Relaxed structures from a DFT study of a Si dangling bond (backed by two Si and one Ge, a centre of the Pb family) near the interface of SiO2 on Si0.5Ge0.5(001) strained to Si

They can include metastable forms and reference structures, such as a clean host or a free molecule. Learned potentials proposed many of the starting structures, and made any amorphous part.

A periodic cell (Ge44H5O69Si89, charge -1), relaxed in r2SCAN:
207
Lattice="10.8886 0 0 0 10.8886 0 0.5626 0.159 30.5215" pbc="T T T"
O 2.865 8.153 0.132
O 8.378 2.662 0.252
Si 4.401 4.143 0.63
Si 1.693 7.079 0.589
Si 3.938 9.313 0.627
Si 1.321 1.235 0.708
Si 9.143 9.101 0.747
Si 7.283 1.537 0.766
Si 9.446 3.778 0.841
Si 7.505 7.345 0.763
Si 2.802 5.389 1.869
Ge 5.623 8.224 1.945
Si 8.315 5.491 2
Ge 0.142 8.226 1.967
Si 2.813 10.871 2.005
Ge 5.721 2.795 2.051
Si 8.281 10.816 2.12
Ge 0.106 2.627 2.176
Ge 4.208 6.757 3.311
Ge 4.22 1.381 3.364
Si 1.536 4.076 3.398
Ge 9.716 6.786 3.434
Si 1.494 9.547 3.436
Si 7.023 4.154 3.478
Si 6.882 9.547 3.489
Ge 9.622 1.259 3.564
Si 2.88 8.169 4.75
Si 2.891 2.76 4.795
Ge 5.56 5.429 4.839
Si 8.309 8.187 4.802
Si 8.325 2.759 4.862
Ge 0.177 5.391 4.858
Ge 0.149 10.804 4.936
Ge 5.536 10.893 4.878
Ge 1.553 1.378 6.234
Si 4.199 4.077 6.245
Ge 1.574 6.812 6.224
Ge 6.979 6.819 6.233
Si 4.161 9.503 6.228
Ge 6.968 1.39 6.258
Si 9.669 4.061 6.266
Si 9.616 9.479 6.281
Si 8.306 5.403 7.63
Ge 5.583 8.208 7.647
Si 2.844 10.847 7.636
Ge 0.165 2.739 7.678
Ge 5.588 2.768 7.67
Si 2.877 5.418 7.653
Ge 0.154 8.164 7.654
Si 8.296 10.86 7.655
Ge 4.185 1.348 9.027
Ge 9.655 6.759 9.045
Ge 9.641 1.342 9.079
Si 1.556 4.077 9.068
Si 6.99 4.092 9.072
Ge 4.211 6.802 9.075
Si 1.517 9.524 9.06
Si 6.957 9.544 9.068
Si 8.311 8.166 10.412
Si 2.895 2.739 10.46
Si 8.309 2.748 10.484
Ge 5.612 5.415 10.491
Ge 11.043 5.38 10.47
Si 2.862 8.207 10.467
Ge 11.033 10.839 10.495
Ge 5.555 10.883 10.463
Si 9.605 9.478 11.84
Ge 1.575 1.352 11.874
Ge 6.915 1.399 11.888
Si 4.227 4.066 11.884
Si 9.67 4.06 11.894
Ge 1.547 6.782 11.864
Ge 7.012 6.819 11.889
Si 4.178 9.564 11.881
Ge 10.984 8.13 13.239
Ge 5.592 8.239 13.234
Si 8.204 10.789 13.188
Ge 11.074 2.72 13.279
Si 2.925 5.419 13.269
Si 8.353 5.413 13.297
Ge 5.56 2.781 13.395
Si 2.876 10.884 13.351
Ge 9.601 1.229 14.499
Si 1.508 9.418 14.606
Si 1.605 4.074 14.658
Si 7.031 4.139 14.747
Ge 4.26 6.86 14.664
Si 6.901 9.551 14.717
Ge 9.656 6.779 14.768
Ge 4.202 1.363 14.866
Si 10.95 10.715 15.858
Si 8.377 2.641 15.967
Ge 11.158 5.401 16.096
Ge 5.836 5.708 16.122
Si 8.269 8.23 16.088
Si 2.913 8.252 16.069
Si 3.031 2.982 16.223
Ge 5.545 10.807 16.286
O 1.045 0.953 16.525
Si 10.075 3.63 17.239
Si 7.296 1.143 17.416
Si 4.245 4.594 17.351
Si 1.874 6.613 17.386
Si 9.452 9.752 17.368
Si 3.724 9.839 17.579
Si 0.795 2.025 17.71
O 2.29 2.673 17.712
Ge 6.908 7.22 17.78
O 3.082 5.624 17.905
O 8.425 10.928 17.909
O 5.021 3.957 18.638
H 9.626 4.031 18.582
O 6.843 2.012 18.731
O 1.126 7.185 18.72
O 10.022 8.968 18.699
Si 5.243 8.62 18.816
O 11.213 1.199 19.024
Si 6.341 3.405 19.379
O 7.547 4.496 19.426
Si 10.656 7.664 19.435
O 9.601 6.422 19.459
Si 8.011 6.055 19.637
O 5.982 9.827 19.715
O 4.734 7.551 19.997
Si 10.939 1.227 20.608
O 5.875 3.111 20.888
O 11.062 8.124 20.938
O 9.35 1.174 20.987
O 0.689 2.597 21.154
O 7.775 6.343 21.242
Si 5.663 10.396 21.193
O 0.718 10.774 21.243
O 4.674 0.785 21.276
O 3.281 2.968 21.512
Si 4.568 7.677 21.598
Si 4.741 2.336 21.725
O 7.053 10.889 21.844
O 1.609 4.964 21.885
Si 10.951 9.433 21.876
Si 1.8 3.344 22.045
O 3.047 7.277 21.992
O 4.95 9.197 22.037
Si 8.608 0.247 22.1
O 9.371 9.708 22.137
O 5.519 6.665 22.429
Si 7.017 6.119 22.656
Si 2.343 6.074 22.803
O 7.001 4.56 23.13
O 5.226 2.523 23.268
O 0.797 9.161 23.287
O 8.756 0.961 23.541
O 1.529 2.832 23.555
O 3.483 5.245 23.608
O 1.346 6.678 23.921
O 7.68 6.969 23.877
Si 6.221 3.504 24.088
H 1.996 3.242 24.289
Si 0.666 8.045 24.441
O 10.017 7.727 24.736
O 7.231 2.572 24.943
Si 8.11 1.214 24.988
Si 3.937 5.121 25.139
O 5.356 4.364 25.159
Si 8.578 7.216 25.195
O 7.205 10.813 25.425
O 2.768 4.212 25.815
O 4.06 6.578 25.818
O 1.348 8.58 25.792
O 9.341 1.443 26.016
O 8.726 5.816 26.019
O 7.97 8.369 26.171
O 5.45 8.84 26.206
H 2.803 10.585 26.326
Si 6.897 9.561 26.415
O 0.785 2.683 26.662
Si 4.559 7.668 26.906
Si 2.138 9.421 26.922
Si 10.177 2.235 27.139
Si 2.061 3.565 27.113
O 9.383 3.614 27.486
Si 8.99 5.194 27.49
O 3.262 8.405 27.546
O 3.151 2.62 27.839
O 5.317 4.164 27.917
O 6.933 10.173 27.924
O 5.429 6.847 28.012
O 1.097 9.945 28.05
O 1.65 4.772 28.095
O 5.412 1.459 28.25
O 10.211 6.037 28.18
O 7.628 5.363 28.341
O 10.367 1.186 28.368
Si 4.601 2.831 28.519
Si 6.041 5.461 28.595
Si 6.179 0.233 28.997
Si 0.6 5.535 29.054
Si 11.033 10.763 29.07
O 9.92 9.751 29.689
O 1.417 6.728 29.78
O 5.11 10.216 29.817
H 7.766 7.276 29.853
O 7.263 0.914 29.975
O 4.453 3.133 30.105
O 10.915 4.473 30.118
H 2.459 2.299 30.236
O 5.762 5.394 30.198
O 0.974 0.33 30.375

A periodic cell (Ge44H5O69Si89, charge +1), relaxed in r2SCAN:
207
Lattice="10.8886 0 0 0 10.8886 0 0.5626 0.159 30.5215" pbc="T T T"
O 2.862 8.157 0.136
O 8.378 2.666 0.251
Si 4.394 4.144 0.623
Si 1.69 7.082 0.578
Si 3.935 9.319 0.617
Si 1.315 1.233 0.699
Si 7.497 7.344 0.749
Si 9.135 9.099 0.735
Si 7.283 1.539 0.754
Si 9.448 3.781 0.83
Si 2.799 5.393 1.863
Ge 5.62 8.226 1.934
Ge 5.719 2.796 2.041
Si 8.311 5.493 1.988
Ge 0.136 8.229 1.955
Si 2.811 10.875 1.998
Si 8.28 10.818 2.11
Ge 0.108 2.632 2.167
Ge 4.205 6.762 3.295
Ge 4.219 1.385 3.35
Si 1.534 4.08 3.386
Ge 9.713 6.788 3.418
Si 1.489 9.548 3.419
Ge 9.624 1.262 3.547
Si 7.02 4.155 3.461
Si 6.88 9.549 3.473
Si 2.877 8.171 4.736
Si 2.89 2.763 4.782
Si 8.323 2.761 4.847
Ge 0.172 5.393 4.842
Ge 5.558 5.433 4.822
Si 8.308 8.189 4.787
Ge 0.147 10.805 4.921
Ge 5.533 10.895 4.862
Ge 1.552 1.377 6.213
Ge 6.965 1.39 6.236
Si 4.197 4.084 6.226
Si 9.668 4.064 6.246
Ge 1.569 6.811 6.204
Ge 6.976 6.821 6.211
Si 4.158 9.507 6.207
Si 9.614 9.484 6.263
Ge 5.587 2.771 7.648
Si 2.871 5.42 7.637
Si 8.304 5.406 7.611
Ge 0.151 8.167 7.636
Ge 5.58 8.21 7.625
Si 2.845 10.85 7.621
Si 8.293 10.865 7.639
Ge 0.164 2.739 7.656
Ge 4.187 1.356 9.005
Si 1.55 4.075 9.044
Si 6.989 4.093 9.046
Ge 4.207 6.808 9.049
Ge 9.652 6.763 9.022
Si 1.515 9.524 9.036
Si 6.952 9.545 9.043
Ge 9.64 1.349 9.056
Si 2.892 2.74 10.443
Ge 11.034 5.378 10.447
Si 2.856 8.205 10.449
Si 8.303 8.17 10.393
Ge 5.561 10.893 10.444
Si 8.312 2.758 10.466
Ge 5.605 5.416 10.464
Ge 11.031 10.841 10.47
Ge 1.563 1.355 11.848
Ge 1.543 6.769 11.835
Si 9.61 9.474 11.809
Si 4.174 9.574 11.842
Ge 6.929 1.404 11.865
Si 4.232 4.064 11.857
Si 9.669 4.066 11.88
Ge 7.013 6.805 11.858
Si 2.911 5.402 13.246
Ge 10.961 8.102 13.209
Ge 5.588 8.249 13.199
Si 8.246 10.813 13.166
Ge 11.076 2.727 13.269
Si 8.343 5.416 13.295
Si 2.871 10.882 13.323
Ge 5.574 2.789 13.368
Ge 9.625 1.246 14.514
Si 1.462 9.436 14.541
Ge 4.288 6.828 14.603
Si 6.935 9.539 14.643
Si 1.596 4.074 14.654
Si 7.026 4.139 14.745
Ge 4.171 1.399 14.809
Ge 9.644 6.774 14.769
Si 10.953 10.703 15.873
Si 8.387 2.654 15.976
Si 2.798 8.148 15.971
Ge 11.133 5.376 16.107
Ge 5.815 5.704 16.128
Si 8.261 8.248 16.094
Si 3.034 2.992 16.223
Ge 5.631 10.899 16.185
O 1.127 0.83 16.601
Si 10.102 3.584 17.258
Si 4.079 9.516 17.266
Si 7.334 1.169 17.442
Si 4.237 4.594 17.372
Si 1.833 6.568 17.419
Si 9.449 9.751 17.383
Si 0.832 1.964 17.729
O 2.321 2.63 17.71
Ge 6.93 7.186 17.765
O 3.074 5.624 17.926
O 8.426 10.929 17.926
O 5.023 3.96 18.645
H 9.685 3.966 18.621
O 6.825 2.009 18.74
O 1.116 7.198 18.732
O 10.014 8.962 18.702
Si 5.327 8.584 18.942
O 11.232 1.181 19.052
Si 6.336 3.405 19.401
O 7.554 4.489 19.404
O 9.588 6.423 19.453
Si 10.644 7.669 19.462
Si 8.014 6.033 19.672
O 5.957 9.861 19.756
O 4.749 7.543 20.061
Si 10.949 1.228 20.644
O 5.88 3.119 20.904
O 9.358 1.176 21.002
O 11.046 8.13 20.954
O 0.704 2.604 21.157
O 4.669 0.806 21.302
O 7.748 6.335 21.25
Si 5.659 10.425 21.261
O 0.726 10.768 21.264
O 3.286 2.995 21.508
Si 4.565 7.681 21.68
Si 4.736 2.361 21.758
O 1.601 4.975 21.907
Si 10.952 9.434 21.913
O 7.062 10.903 21.867
O 3.041 7.282 22.023
Si 8.62 0.262 22.136
Si 1.805 3.356 22.064
O 4.946 9.211 22.074
O 9.372 9.717 22.162
O 5.532 6.68 22.484
Si 7.028 6.116 22.699
Si 2.337 6.073 22.842
O 7.009 4.557 23.148
O 5.225 2.54 23.29
O 0.809 9.151 23.305
O 8.765 0.986 23.562
O 1.545 2.818 23.561
O 3.491 5.246 23.62
O 7.72 6.976 23.88
O 1.348 6.678 23.958
Si 6.227 3.511 24.123
H 1.992 3.223 24.312
Si 0.678 8.052 24.481
O 10.03 7.745 24.775
Si 8.109 1.213 25.015
O 7.227 2.57 24.97
O 5.364 4.384 25.179
Si 3.934 5.122 25.161
Si 8.593 7.219 25.223
O 7.205 10.802 25.416
O 2.768 4.195 25.812
O 4.039 6.579 25.838
O 1.374 8.601 25.812
O 9.334 1.43 26.045
O 8.728 5.809 26.026
O 7.965 8.364 26.189
O 5.447 8.834 26.197
Si 6.891 9.557 26.416
H 2.825 10.605 26.355
O 0.779 2.678 26.662
Si 4.557 7.672 26.917
Si 2.159 9.441 26.948
Si 2.054 3.559 27.114
Si 10.177 2.235 27.156
O 9.384 3.613 27.501
Si 8.987 5.189 27.501
O 3.276 8.419 27.571
O 3.141 2.617 27.847
O 5.3 4.171 27.923
O 6.924 10.177 27.92
O 5.435 6.852 28.017
O 1.645 4.778 28.084
O 1.112 9.958 28.073
O 5.41 1.469 28.25
O 10.202 6.04 28.191
O 7.623 5.356 28.348
O 10.374 1.196 28.394
Si 4.591 2.833 28.52
Si 6.037 5.463 28.597
Si 6.174 0.24 28.99
Si 0.6 5.538 29.047
Si 11.03 10.764 29.082
O 9.912 9.744 29.682
O 1.419 6.731 29.773
H 7.758 7.272 29.842
O 5.105 10.226 29.816
O 7.263 0.913 29.972
O 4.439 3.131 30.11
O 10.928 4.476 30.12
H 2.442 2.28 30.208
O 5.758 5.397 30.203
O 0.947 0.315 30.412

A periodic cell (Ge44H5O69Si89, net moment 1 μB), relaxed in r2SCAN:
207
Lattice="10.8886 0 0 0 10.8886 0 0.5626 0.159 30.5215" pbc="T T T"
O 2.867 8.153 0.134
O 8.381 2.663 0.251
Si 4.4 4.141 0.63
Si 1.694 7.079 0.585
Si 3.938 9.315 0.624
Si 1.321 1.234 0.706
Si 9.141 9.098 0.743
Si 7.285 1.537 0.761
Si 9.449 3.778 0.837
Si 7.504 7.343 0.757
Si 2.802 5.389 1.866
Ge 5.624 8.224 1.94
Ge 5.723 2.794 2.047
Si 8.314 5.49 1.993
Ge 0.141 8.225 1.961
Si 2.814 10.872 2.001
Si 8.282 10.815 2.115
Ge 0.109 2.629 2.173
Ge 4.208 6.758 3.303
Ge 4.221 1.382 3.357
Si 1.536 4.078 3.393
Ge 9.715 6.786 3.426
Si 1.493 9.547 3.427
Si 7.024 4.154 3.471
Si 6.882 9.548 3.481
Ge 9.624 1.259 3.556
Si 2.879 8.169 4.74
Si 2.891 2.76 4.787
Ge 0.174 5.391 4.849
Ge 5.559 5.429 4.829
Si 8.309 8.187 4.792
Si 8.325 2.759 4.853
Ge 0.149 10.803 4.927
Ge 5.535 10.893 4.868
Ge 1.553 1.377 6.222
Ge 6.966 1.39 6.246
Si 4.197 4.079 6.235
Ge 1.572 6.812 6.212
Ge 6.977 6.819 6.22
Si 4.159 9.504 6.215
Si 9.668 4.061 6.255
Si 9.614 9.48 6.27
Si 2.872 5.418 7.64
Si 8.304 5.403 7.617
Ge 0.152 8.165 7.64
Ge 5.581 8.209 7.631
Si 2.844 10.847 7.624
Si 8.293 10.862 7.642
Ge 0.164 2.738 7.663
Ge 5.588 2.769 7.655
Ge 4.185 1.351 9.012
Ge 9.652 6.761 9.029
Si 1.515 9.524 9.044
Ge 9.639 1.345 9.064
Si 1.551 4.076 9.053
Si 6.988 4.092 9.057
Ge 4.207 6.805 9.057
Si 6.952 9.545 9.052
Si 2.892 2.738 10.443
Si 2.858 8.205 10.45
Si 8.304 8.167 10.393
Ge 5.558 10.889 10.448
Si 8.31 2.753 10.469
Ge 5.607 5.416 10.47
Ge 11.035 5.378 10.452
Ge 11.03 10.84 10.475
Ge 1.542 6.774 11.842
Si 9.604 9.476 11.815
Ge 1.565 1.355 11.854
Ge 6.922 1.4 11.873
Si 4.228 4.064 11.862
Si 9.666 4.063 11.884
Ge 7.01 6.813 11.868
Si 4.173 9.569 11.855
Si 2.913 5.404 13.247
Ge 10.963 8.11 13.21
Ge 5.589 8.246 13.202
Si 8.232 10.804 13.171
Ge 11.074 2.725 13.265
Si 8.343 5.414 13.288
Si 2.869 10.884 13.324
Ge 5.568 2.79 13.371
Ge 9.615 1.243 14.508
Ge 4.273 6.841 14.615
Si 1.465 9.433 14.554
Si 1.596 4.075 14.653
Si 7.024 4.144 14.744
Si 6.92 9.543 14.667
Ge 4.178 1.393 14.821
Ge 9.642 6.776 14.764
Si 10.946 10.709 15.865
Si 8.38 2.654 15.967
Si 2.817 8.168 15.974
Ge 11.134 5.383 16.095
Ge 5.818 5.71 16.12
Si 8.262 8.239 16.083
Si 3.03 2.991 16.215
Ge 5.612 10.883 16.191
O 1.106 0.856 16.586
Si 10.093 3.595 17.244
Si 7.32 1.163 17.424
Si 4.238 4.597 17.358
Si 1.839 6.579 17.396
Si 3.976 9.604 17.351
Si 9.443 9.75 17.371
Si 0.821 1.984 17.717
O 2.312 2.643 17.707
Ge 6.933 7.191 17.772
O 3.072 5.626 17.913
O 8.419 10.928 17.916
O 5.022 3.965 18.638
H 9.67 3.98 18.603
O 6.823 2.007 18.731
O 1.119 7.201 18.717
O 10.007 8.961 18.697
Si 5.323 8.578 18.901
O 11.23 1.195 19.046
Si 6.335 3.405 19.386
O 7.557 4.482 19.411
Si 10.648 7.666 19.445
O 9.601 6.415 19.459
Si 8.019 6.034 19.651
O 5.966 9.848 19.743
O 4.755 7.541 20.046
Si 10.944 1.231 20.633
O 5.874 3.117 20.893
O 11.056 8.13 20.94
O 9.353 1.177 20.996
O 0.694 2.603 21.167
O 7.756 6.333 21.24
Si 5.66 10.415 21.236
O 4.669 0.799 21.287
O 0.721 10.772 21.256
O 3.282 2.984 21.512
Si 4.737 2.353 21.743
Si 4.574 7.679 21.657
O 1.605 4.972 21.906
Si 10.949 9.433 21.893
O 7.057 10.903 21.86
O 3.051 7.277 22.015
Si 8.615 0.255 22.12
Si 1.802 3.352 22.064
O 4.947 9.209 22.063
O 9.368 9.711 22.143
O 5.537 6.682 22.478
Si 7.034 6.116 22.681
Si 2.345 6.074 22.832
O 7.01 4.557 23.14
O 5.229 2.532 23.278
O 0.8 9.154 23.293
O 8.767 0.968 23.555
O 1.543 2.825 23.566
O 3.492 5.243 23.618
O 1.355 6.683 23.948
O 7.732 6.968 23.87
Si 6.229 3.506 24.107
H 1.996 3.234 24.311
Si 0.683 8.056 24.468
O 10.038 7.742 24.782
Si 8.114 1.21 25.005
O 7.233 2.567 24.954
O 5.366 4.372 25.171
Si 3.94 5.119 25.156
Si 8.597 7.215 25.215
O 7.207 10.804 25.42
O 2.772 4.199 25.815
O 4.053 6.575 25.833
O 1.386 8.613 25.793
O 9.341 1.433 26.033
O 8.73 5.809 26.025
O 7.965 8.362 26.179
O 5.448 8.835 26.202
Si 6.895 9.557 26.418
H 2.838 10.605 26.369
O 0.786 2.677 26.663
Si 4.562 7.667 26.916
Si 2.163 9.437 26.945
Si 2.061 3.559 27.117
Si 10.181 2.231 27.151
O 9.387 3.61 27.494
Si 8.993 5.188 27.499
O 3.274 8.407 27.566
O 3.15 2.616 27.845
O 5.311 4.167 27.921
O 6.931 10.174 27.922
O 5.441 6.848 28.015
O 1.65 4.773 28.09
O 1.108 9.949 28.065
O 5.415 1.462 28.249
O 10.211 6.036 28.186
O 7.629 5.353 28.347
O 10.375 1.188 28.383
Si 4.6 2.83 28.522
Si 6.044 5.459 28.599
Si 6.179 0.235 28.995
Si 0.604 5.534 29.053
Si 11.035 10.761 29.08
O 9.919 9.745 29.687
O 1.422 6.727 29.777
H 7.764 7.274 29.848
O 5.109 10.22 29.816
O 7.266 0.912 29.974
O 4.45 3.13 30.109
O 10.925 4.472 30.12
H 2.451 2.288 30.221
O 5.762 5.393 30.203
O 0.963 0.32 30.397

A periodic cell (Ge44H5O69Si89, net moment 1 μB), relaxed in HSE06:
207
Lattice="10.8886 0 0 0 10.8886 0 0.5626 0.159 30.5215" pbc="T T T"
O 2.872 8.149 0.154
O 8.376 2.667 0.274
Si 4.404 4.153 0.635
Si 1.701 7.076 0.6
Si 3.94 9.31 0.642
Si 1.326 1.22 0.714
Si 7.284 1.538 0.774
Si 7.514 7.343 0.78
Si 9.148 9.102 0.755
Si 9.446 3.778 0.856
Si 2.812 5.396 1.881
Si 8.315 5.489 2.015
Ge 0.143 8.223 1.972
Ge 5.629 8.221 1.954
Si 2.807 10.858 2.018
Ge 5.717 2.793 2.055
Si 8.281 10.816 2.123
Ge 0.116 2.624 2.177
Ge 4.211 6.761 3.318
Ge 4.215 1.38 3.364
Si 1.543 4.077 3.398
Ge 9.717 6.787 3.439
Si 1.492 9.539 3.445
Si 7.019 4.153 3.481
Si 6.885 9.548 3.49
Ge 9.625 1.26 3.562
Si 2.891 2.76 4.794
Ge 5.558 5.428 4.84
Si 2.881 8.168 4.752
Si 8.309 8.189 4.799
Si 8.324 2.759 4.857
Ge 0.178 5.388 4.854
Ge 0.146 10.802 4.936
Ge 5.534 10.893 4.873
Ge 1.553 1.377 6.228
Ge 6.967 1.389 6.249
Si 4.194 4.078 6.242
Ge 1.574 6.807 6.22
Ge 6.978 6.819 6.227
Si 4.158 9.505 6.222
Si 9.666 4.061 6.258
Si 9.611 9.48 6.278
Si 2.873 5.415 7.647
Si 8.305 5.402 7.618
Ge 0.151 8.163 7.641
Ge 5.579 8.209 7.635
Si 2.844 10.846 7.627
Si 8.291 10.86 7.646
Ge 0.161 2.737 7.666
Ge 5.588 2.769 7.657
Ge 4.185 1.351 9.014
Ge 9.651 6.761 9.03
Si 1.514 9.523 9.043
Ge 9.636 1.345 9.066
Si 1.55 4.075 9.055
Si 6.989 4.092 9.057
Ge 4.206 6.805 9.061
Si 6.952 9.545 9.054
Si 2.89 2.738 10.44
Si 2.853 8.207 10.45
Si 8.302 8.167 10.391
Ge 5.558 10.889 10.449
Si 8.306 2.753 10.47
Ge 5.608 5.415 10.468
Ge 11.035 5.379 10.451
Ge 11.029 10.838 10.472
Ge 1.565 1.352 11.85
Ge 1.54 6.776 11.844
Si 9.6 9.475 11.81
Ge 6.92 1.401 11.877
Si 4.225 4.064 11.856
Si 9.661 4.065 11.879
Ge 7.008 6.814 11.865
Si 4.167 9.571 11.851
Si 2.914 5.403 13.239
Ge 10.957 8.113 13.208
Ge 5.582 8.246 13.192
Si 8.232 10.8 13.167
Ge 11.071 2.726 13.254
Si 8.34 5.413 13.281
Si 2.866 10.883 13.32
Ge 5.56 2.791 13.369
Ge 9.618 1.243 14.499
Si 1.593 4.073 14.638
Ge 4.269 6.841 14.609
Si 1.462 9.438 14.551
Si 7.018 4.148 14.734
Si 6.914 9.541 14.656
Ge 4.17 1.392 14.818
Ge 9.633 6.777 14.758
Si 8.374 2.654 15.946
Si 10.941 10.709 15.861
Si 2.808 8.163 15.964
Ge 11.131 5.381 16.074
Ge 5.816 5.713 16.113
Si 8.244 8.233 16.074
Si 3.016 2.992 16.206
Ge 5.613 10.883 16.177
O 1.093 0.836 16.613
Si 10.085 3.595 17.218
Si 4.229 4.596 17.343
Si 3.98 9.594 17.336
Si 9.428 9.745 17.348
Si 7.319 1.167 17.407
Si 1.831 6.573 17.384
Si 0.808 1.989 17.714
O 2.295 2.648 17.691
Ge 6.924 7.189 17.776
O 3.066 5.626 17.896
O 8.416 10.93 17.892
O 5.022 3.965 18.616
H 9.651 3.997 18.568
O 6.822 2.018 18.707
O 1.103 7.195 18.697
O 9.995 8.948 18.664
Si 5.314 8.578 18.903
O 11.215 1.239 19.06
Si 6.328 3.405 19.372
O 7.547 4.482 19.412
Si 10.638 7.668 19.427
O 9.593 6.418 19.463
Si 8.015 6.029 19.656
O 5.941 9.853 19.74
O 4.745 7.55 20.051
Si 10.933 1.255 20.644
O 5.853 3.11 20.871
O 11.053 8.153 20.911
O 9.346 1.196 21.013
O 0.681 2.618 21.193
O 7.757 6.321 21.244
Si 5.649 10.418 21.234
O 0.71 10.79 21.248
O 4.657 0.797 21.29
O 3.269 2.981 21.519
Si 4.726 2.352 21.735
Si 4.575 7.686 21.661
O 7.051 10.903 21.844
O 1.606 4.977 21.926
Si 10.941 9.446 21.872
O 3.056 7.278 22.022
Si 8.606 0.257 22.118
Si 1.798 3.358 22.081
O 4.943 9.214 22.065
O 9.362 9.717 22.119
O 5.548 6.699 22.478
Si 7.037 6.12 22.686
Si 2.343 6.085 22.844
O 6.992 4.564 23.148
O 5.227 2.534 23.263
O 0.786 9.163 23.271
O 8.75 0.945 23.562
O 1.546 2.829 23.581
O 3.486 5.26 23.635
O 1.349 6.705 23.946
O 7.744 6.962 23.874
Si 6.216 3.503 24.103
H 1.985 3.246 24.326
Si 0.678 8.079 24.457
O 10.038 7.766 24.786
O 7.223 2.564 24.94
Si 8.105 1.211 25.008
O 5.345 4.348 25.173
Si 3.934 5.118 25.168
Si 8.603 7.228 25.218
O 7.2 10.815 25.446
O 2.756 4.215 25.827
O 4.069 6.569 25.844
O 1.389 8.651 25.769
O 9.336 1.454 26.024
O 8.75 5.83 26.035
O 7.96 8.374 26.174
O 5.447 8.835 26.223
Si 6.889 9.562 26.433
H 2.847 10.621 26.391
O 0.785 2.678 26.677
Si 4.559 7.666 26.928
Si 2.16 9.448 26.941
Si 10.177 2.237 27.149
Si 2.057 3.563 27.128
O 9.39 3.62 27.492
Si 9 5.198 27.504
O 3.26 8.403 27.554
O 3.157 2.63 27.847
O 5.329 4.164 27.933
O 6.918 10.177 27.937
O 5.428 6.845 28.031
O 1.641 4.763 28.111
O 1.097 9.947 28.057
O 10.216 6.036 28.202
O 5.406 1.466 28.28
O 7.632 5.371 28.341
O 10.362 1.179 28.369
Si 4.601 2.84 28.534
Si 6.049 5.462 28.607
Si 6.175 0.238 29.015
Si 0.603 5.531 29.072
Si 11.03 10.761 29.075
O 9.925 9.747 29.7
O 1.43 6.714 29.798
O 5.114 10.224 29.843
H 7.781 7.263 29.873
O 7.263 0.915 29.989
O 4.434 3.158 30.113
O 10.913 4.483 30.142
H 2.497 2.265 30.249
O 5.777 5.394 30.209
O 0.966 0.333 30.38
